Relaxed crystal structures

ZrIBr (P-3m1), relaxed in r2SCAN+rVV10:
{"group": "P-3m1", "cell": {"a": 3.675, "c": 14.272}, "sites": [["Zr", "2d", "1/3", "2/3", 0.2629], ["I", "2d", "1/3", "2/3", 0.876], ["Br", "2d", "1/3", "2/3", 0.6122]]}

ZrOI2 (Immm), relaxed in r2SCAN+rVV10:
{"group": "Immm", "cell": {"a": 3.976, "b": 4.125, "c": 14.412}, "sites": [["Zr", "2a", 0, 0, 0], ["O", "2b", 0, 0.5, 0.5], ["I", "4j", 0.5, 0, 0.3547]]}

MgZr2I4Cl2 (P-3m1), relaxed in r2SCAN+rVV10:
{"group": "P-3m1", "cell": {"a": 3.761, "c": 20.632}, "sites": [["Mg", "1a", 0, 0, 0], ["Cl", "2d", "1/3", "2/3", 0.0639], ["I", "2d", "1/3", "2/3", 0.7751], ["Zr", "2d", "1/3", "2/3", 0.3197], ["I", "2d", "1/3", "2/3", 0.5854]]}

CaZr2I4Cl2 (P-3m1), relaxed in r2SCAN+rVV10:
{"group": "P-3m1", "cell": {"a": 3.853, "c": 20.806}, "sites": [["Ca", "1a", 0, 0, 0], ["Cl", "2d", "1/3", "2/3", 0.0728], ["I", "2d", "1/3", "2/3", 0.7692], ["Zr", "2d", "1/3", "2/3", 0.3232], ["I", "2d", "1/3", "2/3", 0.5844]]}
